Relaxed structures from a DFT study of Cu substituting for Al at the Σ3 (112)[1-10] symmetric tilt grain boundary in L12 Al3Sc

They can include metastable forms and reference structures, such as a clean host or a free molecule. Learned potentials proposed many of the starting structures, and made any amorphous part.

A slab (Al179CuSc60, net moment 0.7 μB), relaxed in r2SCAN with the first 40 atoms held:
240
Lattice="11.5587 7.0782 0 -11.5587 7.0782 0 0 0 37.88" pbc="T T F"
Sc -2.837 4.815 17.928
Sc 2.929 4.818 17.918
Sc -2.837 11.892 17.928
Sc 2.929 11.896 17.918
Al -5.735 4.847 17.97
Al 0.047 4.75 18.023
Al 5.824 4.847 17.97
Al 0.047 11.828 18.023
Al -9.948 7.14 18.99
Al -1.516 7.138 18.99
Al 1.611 7.14 18.99
Al 10.043 7.139 18.99
Al -7.164 7.185 18.992
Al -4.304 7.18 18.992
Al 4.395 7.185 18.992
Al 7.255 7.18 18.992
Sc 0.047 2.251 20.009
Sc 0.047 9.329 20.009
Al -7.126 4.617 20.231
Al -4.346 4.615 20.234
Al 4.433 4.617 20.231
Al 7.213 4.615 20.234
Al -1.445 4.704 20.295
Al 1.534 4.707 20.292
Al -1.445 11.782 20.295
Al 1.534 11.785 20.292
Sc -2.911 2.212 20.728
Sc 2.998 2.212 20.741
Al -5.736 9.197 20.747
Al 5.823 9.198 20.747
Sc -2.911 9.29 20.728
Sc 2.998 9.29 20.741
Al -7.139 6.947 21.748
Al 4.42 6.946 21.748
Al -10.132 7.026 21.709
Al -1.352 7.026 21.714
Al 1.427 7.026 21.709
Al 10.207 7.026 21.714
Al -4.331 6.947 21.751
Al 7.228 6.947 21.751
Al -2.556 7.113 6.482
Al 9.003 7.113 6.482
Al 0.111 0.632 6.585
Al 0.111 7.71 6.585
Al -5.494 7.105 6.7
Al 6.066 7.105 6.699
Al 1.718 2.571 7.118
Al 1.717 9.65 7.117
Al -1.658 2.515 7.181
Al -7.131 9.398 7.235
Al 4.427 9.398 7.235
Al -1.658 9.593 7.181
Al -4.277 9.434 7.281
Al 7.281 9.434 7.282
Sc -0.05 4.978 7.475
Sc -0.051 12.057 7.475
Al -5.76 4.737 7.983
Al 5.799 4.737 7.983
Sc 3.024 4.82 8.018
Sc 3.024 11.899 8.018
Sc -2.985 4.817 8.106
Sc -2.985 11.895 8.106
Al -10.011 7.201 8.793
Al 1.547 7.2 8.793
Al -7.164 7.206 8.937
Al -1.416 7.204 8.917
Al 4.395 7.206 8.936
Al 10.142 7.204 8.917
Al -4.237 7.225 9.044
Al 7.322 7.225 9.044
Sc 0.057 2.497 9.682
Al 2.95 2.456 9.704
Al 2.95 9.534 9.704
Sc 0.057 9.575 9.682
Al -2.844 2.459 9.78
Sc -5.724 9.546 9.846
Al -2.844 9.537 9.779
Sc 5.834 9.546 9.846
Al -1.357 4.869 10.489
Al 1.458 4.877 10.458
Al -1.357 11.947 10.489
Al 1.458 11.955 10.458
Al -7.194 4.842 10.57
Al -4.292 4.839 10.614
Al 4.365 4.842 10.57
Al 7.267 4.839 10.613
Al 0.062 0.139 11.379
Sc -8.629 7.207 11.428
Al 0.062 7.217 11.379
Sc 2.93 7.207 11.428
Al -5.74 7.195 11.454
Sc -2.831 7.193 11.476
Al 5.819 7.195 11.453
Sc 8.727 7.192 11.476
Al 1.485 2.496 12.231
Al 1.485 9.574 12.23
Al -1.377 2.487 12.253
Al -7.184 9.548 12.297
Al -4.282 9.547 12.312
Al 4.374 9.548 12.297
Al 7.276 9.547 12.312
Al -1.378 9.565 12.253
Sc -5.737 4.84 13.09
Al -2.826 4.825 13.088
Al 2.92 4.834 13.065
Sc 5.822 4.84 13.089
Sc 0.051 4.854 13.052
Al -2.826 11.903 13.088
Sc 0.051 11.932 13.052
Al 2.92 11.913 13.065
Al -10.071 7.217 13.929
Al -7.194 7.213 13.937
Al -1.385 7.215 13.943
Al 1.487 7.217 13.928
Al 4.365 7.213 13.937
Al 10.174 7.215 13.943
Al -4.278 7.213 13.951
Al 7.281 7.213 13.951
Sc -2.842 2.478 14.846
Al 0.047 2.48 14.798
Sc 2.936 2.484 14.834
Al -5.734 9.572 14.82
Sc -2.842 9.557 14.846
Al 0.047 9.559 14.798
Sc 2.936 9.562 14.833
Al 5.824 9.572 14.82
Al -7.185 4.869 15.547
Al 1.477 4.852 15.547
Al 4.374 4.869 15.547
Al 1.477 11.931 15.547
Al -1.383 4.848 15.555
Al -4.281 4.866 15.556
Al 7.277 4.865 15.556
Al -1.383 11.927 15.555
Sc -5.735 7.218 16.415
Sc 5.824 7.218 16.414
Sc 0.047 0.117 16.475
Al -8.611 7.219 16.455
Al -2.857 7.215 16.464
Sc 0.047 7.195 16.474
Al 2.947 7.219 16.455
Al 8.702 7.215 16.464
Al 1.544 9.474 17.45
Al -1.448 2.395 17.454
Al 1.544 2.396 17.451
Al -1.448 9.473 17.455
Al -7.156 9.506 17.562
Al -4.309 9.504 17.572
Al 4.403 9.506 17.559
Al 7.251 9.503 17.574
Al -2.853 4.577 22.624
Al 2.944 4.572 22.632
Al -2.86 11.656 22.624
Sc 0.042 11.695 22.65
Al 2.944 11.659 22.619
Sc -5.736 4.565 22.654
Sc 0.048 4.616 22.657
Sc 5.817 4.564 22.661
Al -1.379 2.219 23.288
Al 1.467 2.222 23.297
Al -1.381 9.296 23.288
Al 1.465 9.302 23.279
Al 4.383 9.284 23.346
Al 7.268 9.276 23.347
Al -7.176 9.284 23.361
Al -4.293 9.278 23.35
Sc -8.63 6.983 24.237
Al -5.729 6.966 24.231
Al 0.043 6.98 24.235
Sc 2.928 6.979 24.23
Al 5.82 6.963 24.246
Al 0.035 14.063 24.221
Sc -2.839 6.968 24.262
Sc 8.711 6.967 24.262
Al -7.178 4.618 25.099
Al -4.288 4.609 25.098
Al -1.391 4.609 25.097
Al 1.496 4.617 25.127
Al 4.372 4.614 25.136
Al 7.256 4.61 25.109
Al -1.405 11.688 25.087
Al 1.488 11.698 25.089
Sc 0.033 9.333 25.842
Al -2.846 2.224 25.901
Sc 0.03 2.243 25.865
Al 2.933 2.261 25.93
Sc -5.718 9.315 25.883
Al -2.839 9.302 25.902
Al 2.932 9.334 25.892
Sc 5.838 9.327 25.86
Al -10.113 6.969 26.726
Al -7.138 6.963 26.728
Al 1.461 6.974 26.743
Al 4.41 6.966 26.747
Al -4.277 6.953 26.797
Al -1.379 6.952 26.804
Al 7.249 6.951 26.809
Al 10.148 6.955 26.792
Sc -2.842 4.547 27.539
Sc -2.844 11.627 27.539
Al -5.714 4.58 27.635
Al 0.026 11.658 27.627
Sc 2.933 11.711 27.588
Al 0.035 4.58 27.658
Al 5.835 4.579 27.669
Sc 2.933 4.664 27.682
Al 1.449 2.258 28.446
Al -7.138 9.337 28.448
Al -1.359 9.282 28.448
Al 1.441 9.355 28.419
Al 4.43 9.357 28.422
Al -1.386 2.211 28.454
Al -4.296 9.287 28.458
Al 7.233 9.279 28.453
Cu 2.939 7.383 28.714
Al -8.624 7.092 28.99
Al -2.814 6.831 29.326
Al 8.686 6.83 29.324
Sc 0.078 14.012 29.349
Sc -5.762 6.934 29.351
Sc 0.164 6.925 29.401
Sc 5.714 6.927 29.405
Al 1.319 4.412 30.226
Al 4.55 4.412 30.232
Al -7.055 4.485 30.158
Al -4.256 4.526 30.169
Al -1.434 4.51 30.182
Al 7.308 4.511 30.18
Al -1.428 11.605 30.172
Al 1.365 11.564 30.15
Sc -2.859 2.081 30.911
Sc 2.94 2.064 30.933
Al -0.008 2.28 30.94
Al 2.93 6.301 30.867
Sc -2.82 9.161 30.912
Sc 2.94 9.21 30.877
Al -5.677 9.358 30.944
Al 0.031 9.407 30.904
Al 5.844 9.409 30.916
Al -8.63 6.192 31.407

A slab (Al179CuSc60, net moment 1.1 μB), relaxed in r2SCAN with the first 40 atoms held:
240
Lattice="11.5587 7.0782 0 -11.5587 7.0782 0 0 0 37.88" pbc="T T F"
Sc -2.837 4.815 17.928
Sc 2.929 4.818 17.918
Sc -2.837 11.892 17.928
Sc 2.929 11.896 17.918
Al -5.735 4.847 17.97
Al 0.047 4.75 18.023
Al 5.824 4.847 17.97
Al 0.047 11.828 18.023
Al -9.948 7.14 18.99
Al -1.516 7.138 18.99
Al 1.611 7.14 18.99
Al 10.043 7.139 18.99
Al -7.164 7.185 18.992
Al -4.304 7.18 18.992
Al 4.395 7.185 18.992
Al 7.255 7.18 18.992
Sc 0.047 2.251 20.009
Sc 0.047 9.329 20.009
Al -7.126 4.617 20.231
Al -4.346 4.615 20.234
Al 4.433 4.617 20.231
Al 7.213 4.615 20.234
Al -1.445 4.704 20.295
Al 1.534 4.707 20.292
Al -1.445 11.782 20.295
Al 1.534 11.785 20.292
Sc -2.911 2.212 20.728
Sc 2.998 2.212 20.741
Al -5.736 9.197 20.747
Al 5.823 9.198 20.747
Sc -2.911 9.29 20.728
Sc 2.998 9.29 20.741
Al -7.139 6.947 21.748
Al 4.42 6.946 21.748
Al -10.132 7.026 21.709
Al -1.352 7.026 21.714
Al 1.427 7.026 21.709
Al 10.207 7.026 21.714
Al -4.331 6.947 21.751
Al 7.228 6.947 21.751
Al -2.564 7.109 6.489
Al 8.79 7.145 6.538
Al 0 0.592 6.582
Al 0.101 7.707 6.591
Al -5.509 7.148 6.7
Al 1.672 2.528 7.139
Cu 6.049 7.308 7.076
Al 1.742 9.615 7.126
Al -1.681 2.513 7.202
Al -7.155 9.411 7.225
Al 4.457 9.408 7.186
Al 7.25 9.444 7.211
Al -1.667 9.584 7.187
Al -4.288 9.474 7.273
Sc -0.065 4.97 7.472
Sc -0.044 12.024 7.473
Al 5.805 4.832 7.937
Al -5.773 4.764 7.996
Sc 3.003 4.791 8.024
Sc 3.017 11.889 8.021
Sc -2.997 4.816 8.115
Sc -2.969 11.885 8.128
Al -10.036 7.2 8.773
Al 1.538 7.187 8.79
Al -7.184 7.203 8.931
Al -1.421 7.199 8.921
Al 4.39 7.19 8.896
Al 10.128 7.195 8.92
Al -4.24 7.232 9.04
Al 7.339 7.222 9.072
Al 2.935 2.446 9.708
Sc 0.043 2.494 9.69
Al 2.963 9.523 9.686
Sc 0.064 9.571 9.676
Al -2.858 2.458 9.782
Al -2.847 9.538 9.785
Sc -5.738 9.553 9.825
Sc 5.835 9.551 9.847
Al -1.367 4.869 10.498
Al 1.454 4.872 10.464
Al -1.358 11.941 10.503
Al 1.459 11.956 10.457
Al -7.197 4.845 10.571
Al -4.299 4.844 10.617
Al 4.369 4.84 10.557
Al 7.262 4.84 10.612
Al 0.058 0.135 11.379
Sc -8.636 7.208 11.43
Al -5.746 7.198 11.448
Al 0.063 7.213 11.377
Sc 2.935 7.205 11.412
Sc -2.834 7.194 11.477
Al 5.825 7.195 11.454
Sc 8.735 7.194 11.492
Al 1.481 2.494 12.233
Al 1.487 9.569 12.226
Al -1.383 2.491 12.257
Al -7.186 9.548 12.289
Al -4.287 9.549 12.305
Al 4.375 9.547 12.291
Al -1.377 9.563 12.253
Al 7.276 9.551 12.314
Sc -5.739 4.842 13.093
Al -2.828 4.828 13.092
Al 2.92 4.838 13.059
Sc 5.82 4.84 13.092
Sc 0.05 4.855 13.054
Al -2.828 11.901 13.089
Sc 0.051 11.928 13.054
Al 2.92 11.913 13.065
Al -10.071 7.217 13.93
Al -7.195 7.215 13.936
Al -4.281 7.215 13.95
Al -1.386 7.216 13.944
Al 1.49 7.216 13.925
Al 4.365 7.213 13.932
Al 10.174 7.214 13.949
Al 7.278 7.212 13.953
Al 0.047 2.482 14.799
Sc 2.936 2.485 14.83
Al -5.736 9.571 14.816
Sc -2.843 9.557 14.846
Al 0.048 9.557 14.796
Sc 2.936 9.562 14.831
Al 5.823 9.571 14.82
Sc -2.844 2.479 14.851
Al -7.186 4.87 15.547
Al 1.477 4.853 15.546
Al 4.372 4.872 15.546
Al 1.477 11.928 15.549
Al -1.383 4.85 15.556
Al -4.282 4.868 15.556
Al 7.275 4.865 15.557
Al -1.383 11.926 15.556
Sc -5.736 7.22 16.415
Sc 5.823 7.219 16.416
Sc 0.047 0.117 16.475
Al -8.611 7.219 16.454
Al -2.858 7.216 16.465
Sc 0.046 7.196 16.474
Al 2.947 7.219 16.453
Al 8.702 7.215 16.466
Al 1.543 2.397 17.45
Al 1.544 9.474 17.45
Al -1.449 2.395 17.457
Al -1.449 9.473 17.455
Al -7.157 9.506 17.56
Al -4.309 9.504 17.573
Al 4.402 9.507 17.559
Al 7.249 9.504 17.574
Al -2.857 4.576 22.624
Al 2.944 4.574 22.624
Al -2.857 11.655 22.625
Al 2.944 11.652 22.623
Sc -5.739 4.563 22.656
Sc 0.046 4.615 22.652
Sc 5.82 4.563 22.657
Sc 0.046 11.694 22.651
Al -1.382 2.222 23.289
Al 1.466 2.22 23.291
Al -1.382 9.3 23.288
Al 1.466 9.298 23.291
Al -7.175 9.281 23.356
Al -4.29 9.28 23.35
Al 4.384 9.28 23.355
Al 7.269 9.28 23.35
Sc -8.63 6.974 24.237
Al -5.73 6.966 24.233
Al 0.036 6.984 24.223
Sc 2.929 6.974 24.237
Al 5.829 6.966 24.233
Al 0.036 14.063 24.223
Sc -2.843 6.971 24.262
Sc 8.715 6.971 24.262
Al -7.177 4.61 25.11
Al -4.293 4.61 25.101
Al -1.399 4.611 25.089
Al 1.488 4.612 25.101
Al 4.381 4.61 25.111
Al 7.265 4.61 25.101
Al -1.399 11.689 25.089
Al 1.488 11.691 25.1
Al -2.841 2.234 25.895
Sc 0.035 2.249 25.861
Al 2.933 2.243 25.915
Sc -5.722 9.32 25.879
Al -2.841 9.313 25.895
Sc 0.035 9.328 25.861
Al 2.933 9.321 25.914
Sc 5.836 9.32 25.879
Al -10.11 6.968 26.729
Al -7.14 6.963 26.732
Al 1.448 6.968 26.728
Al 4.419 6.963 26.731
Al -4.29 6.959 26.797
Al -1.398 6.962 26.791
Al 7.269 6.959 26.797
Al 10.16 6.962 26.791
Sc -2.844 4.563 27.541
Sc -2.843 11.641 27.541
Al -5.717 4.586 27.65
Al 0.028 4.587 27.639
Sc 2.933 4.628 27.61
Al 5.843 4.586 27.65
Al 0.029 11.665 27.64
Sc 2.933 11.705 27.607
Al 1.449 2.273 28.44
Al -1.379 9.305 28.45
Al -7.138 9.352 28.442
Al 1.449 9.352 28.44
Al 4.42 9.353 28.442
Al -1.38 2.226 28.451
Al -4.305 9.302 28.456
Al 7.253 9.302 28.455
Al -8.625 7.112 28.993
Al 2.934 7.115 28.989
Al -2.843 6.848 29.329
Al 8.715 6.848 29.329
Sc -5.773 6.953 29.367
Sc 0.09 6.952 29.363
Sc 5.785 6.953 29.366
Sc 0.089 14.03 29.363
Al -7.06 4.491 30.186
Al -4.261 4.541 30.177
Al -1.427 4.542 30.18
Al 1.362 4.49 30.178
Al 4.505 4.489 30.185
Al 7.299 4.541 30.177
Al -1.425 11.62 30.18
Al 1.369 11.571 30.178
Sc -2.841 2.107 30.911
Sc 2.938 2.118 30.923
Al 0.012 2.338 30.923
Sc -2.839 9.185 30.911
Sc 2.938 9.192 30.923
Al -5.699 9.416 30.929
Al 0.014 9.418 30.922
Al 5.857 9.417 30.928
Al -8.632 6.222 31.407
Al 2.927 6.215 31.399

A slab (Al179CuSc60, net moment 1.2 μB), relaxed in r2SCAN with the first 40 atoms held:
240
Lattice="11.5587 7.0782 0 -11.5587 7.0782 0 0 0 37.88" pbc="T T F"
Sc -2.837 4.815 17.928
Sc 2.929 4.818 17.918
Sc -2.837 11.892 17.928
Sc 2.929 11.896 17.918
Al -5.735 4.847 17.97
Al 0.047 4.75 18.023
Al 5.824 4.847 17.97
Al 0.047 11.828 18.023
Al -9.948 7.14 18.99
Al -1.516 7.138 18.99
Al 1.611 7.14 18.99
Al 10.043 7.139 18.99
Al -7.164 7.185 18.992
Al -4.304 7.18 18.992
Al 4.395 7.185 18.992
Al 7.255 7.18 18.992
Sc 0.047 2.251 20.009
Sc 0.047 9.329 20.009
Al -7.126 4.617 20.231
Al -4.346 4.615 20.234
Al 4.433 4.617 20.231
Al 7.213 4.615 20.234
Al -1.445 4.704 20.295
Al 1.534 4.707 20.292
Al -1.445 11.782 20.295
Al 1.534 11.785 20.292
Sc -2.911 2.212 20.728
Sc 2.998 2.212 20.741
Al -5.736 9.197 20.747
Al 5.823 9.198 20.747
Sc -2.911 9.29 20.728
Sc 2.998 9.29 20.741
Al -7.139 6.947 21.748
Al 4.42 6.946 21.748
Al -10.132 7.026 21.709
Al -1.352 7.026 21.714
Al 1.427 7.026 21.709
Al 10.207 7.026 21.714
Al -4.331 6.947 21.751
Al 7.228 6.947 21.751
Al 9.009 7.133 6.478
Al -2.462 7.153 6.526
Al 0.117 0.616 6.58
Al -5.364 7.077 6.664
Al 6.081 7.12 6.692
Al 1.706 2.58 7.112
Cu -0.071 7.824 7.136
Al -1.623 9.637 7.134
Al -1.623 2.532 7.177
Al -7.118 9.387 7.219
Al 4.397 9.372 7.216
Al 1.641 9.569 7.175
Al -4.244 9.432 7.267
Al 7.3 9.444 7.268
Sc -0.049 5.043 7.434
Sc -0.042 12.048 7.508
Al -5.769 4.732 7.961
Al 5.807 4.749 7.986
Sc 3.033 4.813 8.017
Sc 3.006 11.854 8.01
Sc -2.982 4.82 8.094
Sc -2.979 11.913 8.101
Al -9.997 7.197 8.781
Al 1.571 7.197 8.794
Al -7.15 7.182 8.888
Al 4.409 7.19 8.936
Al 10.148 7.213 8.915
Al -4.219 7.225 9.048
Al -1.455 7.176 9.029
Al 7.327 7.233 9.04
Al 2.96 2.448 9.69
Sc 0.069 2.502 9.673
Al 2.946 9.526 9.723
Sc 0.054 9.562 9.713
Al -2.839 2.465 9.771
Sc -5.717 9.543 9.827
Sc 5.832 9.545 9.829
Al -2.84 9.551 9.788
Al -1.367 4.854 10.51
Al 1.455 4.876 10.456
Al 1.457 11.95 10.456
Al -1.357 11.95 10.491
Al -7.193 4.837 10.558
Al -4.295 4.834 10.609
Al 4.37 4.835 10.568
Al 7.267 4.842 10.609
Al 0.066 0.14 11.374
Sc -8.622 7.203 11.415
Al -5.74 7.193 11.443
Al 0.057 7.212 11.408
Sc 2.926 7.201 11.421
Al 5.818 7.194 11.447
Sc -2.843 7.193 11.503
Sc 8.728 7.194 11.473
Al 1.49 2.493 12.225
Al 1.484 9.57 12.244
Al -1.374 2.483 12.251
Al -7.181 9.547 12.287
Al 4.376 9.545 12.291
Al 7.275 9.548 12.304
Al -4.285 9.554 12.308
Al -1.383 9.568 12.27
Sc -5.739 4.839 13.086
Al -2.828 4.819 13.091
Sc 0.053 4.848 13.061
Al 2.922 4.833 13.062
Sc 5.821 4.842 13.09
Al -2.828 11.907 13.089
Sc 0.051 11.934 13.052
Al 2.921 11.912 13.062
Al -10.069 7.217 13.924
Al -7.195 7.213 13.933
Al 1.49 7.214 13.933
Al 4.366 7.213 13.933
Al 7.281 7.213 13.948
Al 10.174 7.216 13.941
Al -4.285 7.213 13.955
Al -1.384 7.213 13.953
Sc -2.841 2.479 14.843
Al 0.049 2.478 14.798
Sc 2.935 2.483 14.829
Al -5.737 9.572 14.818
Al 0.047 9.561 14.804
Sc 2.937 9.562 14.833
Al 5.824 9.571 14.816
Sc -2.845 9.557 14.851
Al 1.478 4.85 15.55
Al -7.186 4.87 15.546
Al 4.372 4.868 15.547
Al 1.478 11.932 15.547
Al -1.382 4.845 15.559
Al -4.284 4.863 15.556
Al 7.276 4.868 15.555
Al -1.384 11.929 15.555
Sc -5.736 7.219 16.415
Sc 5.823 7.219 16.414
Sc 0.047 0.117 16.474
Al -8.611 7.218 16.452
Al -2.858 7.215 16.468
Sc 0.047 7.194 16.477
Al 2.947 7.219 16.455
Al 8.702 7.215 16.464
Al 1.544 2.396 17.45
Al -1.449 2.395 17.454
Al -1.449 9.473 17.457
Al 1.543 9.475 17.45
Al -7.157 9.506 17.557
Al -4.311 9.504 17.573
Al 4.402 9.506 17.558
Al 7.25 9.503 17.572
Al -2.857 4.576 22.625
Al 2.944 4.574 22.624
Al -2.857 11.655 22.625
Al 2.944 11.652 22.623
Sc -5.739 4.564 22.656
Sc 0.046 4.616 22.651
Sc 5.82 4.563 22.656
Sc 0.046 11.694 22.652
Al -1.382 2.222 23.288
Al 1.465 2.22 23.291
Al -4.29 9.28 23.35
Al -1.382 9.3 23.289
Al 1.465 9.298 23.291
Al -7.175 9.281 23.356
Al 4.383 9.281 23.356
Al 7.268 9.28 23.35
Sc -8.63 6.974 24.237
Al -5.73 6.966 24.233
Al 0.036 6.984 24.223
Sc 2.929 6.974 24.237
Al 5.829 6.965 24.233
Al 0.036 14.063 24.223
Sc -2.843 6.971 24.262
Sc 8.715 6.971 24.262
Al -7.177 4.61 25.11
Al -4.293 4.61 25.101
Al -1.399 4.611 25.089
Al 1.488 4.612 25.1
Al 4.381 4.61 25.11
Al 7.265 4.611 25.101
Al -1.399 11.689 25.089
Al 1.488 11.69 25.1
Al -2.841 2.235 25.895
Sc 0.035 2.249 25.861
Al 2.933 2.243 25.914
Sc -5.723 9.32 25.879
Al -2.841 9.313 25.895
Sc 0.035 9.328 25.861
Al 2.933 9.321 25.915
Sc 5.836 9.32 25.879
Al -10.111 6.968 26.728
Al -7.14 6.963 26.731
Al 1.448 6.968 26.729
Al 4.419 6.963 26.732
Al -4.29 6.959 26.797
Al -1.398 6.962 26.791
Al 7.269 6.959 26.797
Al 10.16 6.962 26.791
Sc -2.843 4.563 27.541
Sc -2.844 11.641 27.541
Al -5.716 4.586 27.649
Al 0.029 4.587 27.64
Sc 2.933 4.627 27.607
Al 5.842 4.586 27.65
Al 0.028 11.666 27.639
Sc 2.933 11.706 27.608
Al -1.379 2.227 28.45
Al 1.449 2.274 28.44
Al -7.139 9.353 28.442
Al 1.449 9.351 28.44
Al 4.42 9.352 28.442
Al -4.306 9.303 28.455
Al -1.379 9.305 28.45
Al 7.253 9.302 28.455
Al -8.625 7.114 28.99
Al 2.934 7.112 28.993
Al -2.844 6.848 29.329
Al 8.715 6.848 29.33
Sc -5.774 6.954 29.366
Sc 0.089 6.952 29.364
Sc 5.785 6.954 29.367
Sc 0.089 14.031 29.363
Al -7.056 4.489 30.184
Al -4.26 4.541 30.177
Al -1.425 4.542 30.18
Al 1.367 4.493 30.178
Al 4.5 4.492 30.186
Al 7.297 4.542 30.177
Al -1.426 11.62 30.18
Al 1.364 11.57 30.177
Sc -2.84 2.107 30.911
Sc 2.938 2.115 30.923
Al 0.014 2.339 30.922
Sc -2.841 9.185 30.911
Sc 2.938 9.195 30.923
Al -5.701 9.417 30.928
Al 0.012 9.417 30.923
Al 5.858 9.417 30.929
Al -8.631 6.217 31.401
Al 2.927 6.22 31.406
